Relaxed crystal structures

Cr3B4 (Immm), relaxed in r2SCAN:
{"group": "Immm", "cell": {"a": 2.958, "b": 12.921, "c": 2.936}, "sites": [["Cr", "2c", 0.5, 0.5, 0], ["Cr", "4g", 0, 0.1853, 0], ["B", "4g", 0, 0.3595, 0], ["B", "4h", 0, 0.4336, 0.5]]}

MoCrB4 (P6/mmm), relaxed in r2SCAN:
{"group": "P6/mmm", "cell": {"a": 3.008, "c": 6.372}, "sites": [["Cr", "1a", 0, 0, 0], ["Mo", "1b", 0, 0, 0.5], ["B", "4h", "1/3", "2/3", 0.2386]]}

W2CrB6 (P6/mmm), relaxed in r2SCAN:
{"group": "P6/mmm", "cell": {"a": 3.002, "c": 9.782}, "sites": [["Cr", "1a", 0, 0, 0], ["W", "2e", 0, 0, 0.3273], ["B", "4h", "1/3", "2/3", 0.157], ["B", "2d", "1/3", "2/3", 0.5]]}

WCrB4 (P6/mmm), relaxed in r2SCAN:
{"group": "P6/mmm", "cell": {"a": 3.006, "c": 6.403}, "sites": [["Cr", "1a", 0, 0, 0], ["W", "1b", 0, 0, 0.5], ["B", "4h", "1/3", "2/3", 0.2401]]}

W2CrB5 (Amm2), relaxed in r2SCAN:
{"group": "Amm2", "cell": {"a": 3.063, "b": 9.009, "c": 5.197}, "sites": [["Cr", "2a", 0, 0, 0.01], ["W", "4d", 0, 0.3389, 1.0079], ["B", "2b", 0.5, 0, 0.6778], ["B", "4e", 0.5, 0.1635, 0.8491], ["B", "4e", 0.5, 0.1616, 0.1777]]}

Ta2CrB6 (P6/mmm), relaxed in r2SCAN:
{"group": "P6/mmm", "cell": {"a": 3.067, "c": 9.668}, "sites": [["Cr", "1a", 0, 0, 0], ["Ta", "2e", 0, 0, 0.3311], ["B", "4h", "1/3", "2/3", 0.1568], ["B", "2d", "1/3", "2/3", 0.5]]}

Mo2CrB6 (P6/mmm), relaxed in r2SCAN:
{"group": "P6/mmm", "cell": {"a": 3.013, "c": 9.681}, "sites": [["Cr", "1a", 0, 0, 0], ["Mo", "2e", 0, 0, 0.3303], ["B", "4h", "1/3", "2/3", 0.1564], ["B", "2d", "1/3", "2/3", 0.5]]}
